Relaxed crystal structures

KBO2 (Fd-3m), relaxed in r2SCAN:
{"group": "Fd-3m", "origin": 2, "cell": {"a": 6.866}, "sites": [["K", "8a", 0.125, 0.125, 0.125], ["B", "8b", 0.375, 0.375, 0.375], ["O", "16d", 0.5, 0.5, 0.5]]}

RbBO2 (Fd-3m), relaxed in LDA:
{"group": "Fd-3m", "origin": 2, "cell": {"a": 6.899}, "sites": [["Rb", "8a", 0.125, 0.125, 0.125], ["B", "8b", 0.375, 0.375, 0.375], ["O", "16d", 0.5, 0.5, 0.5]]}
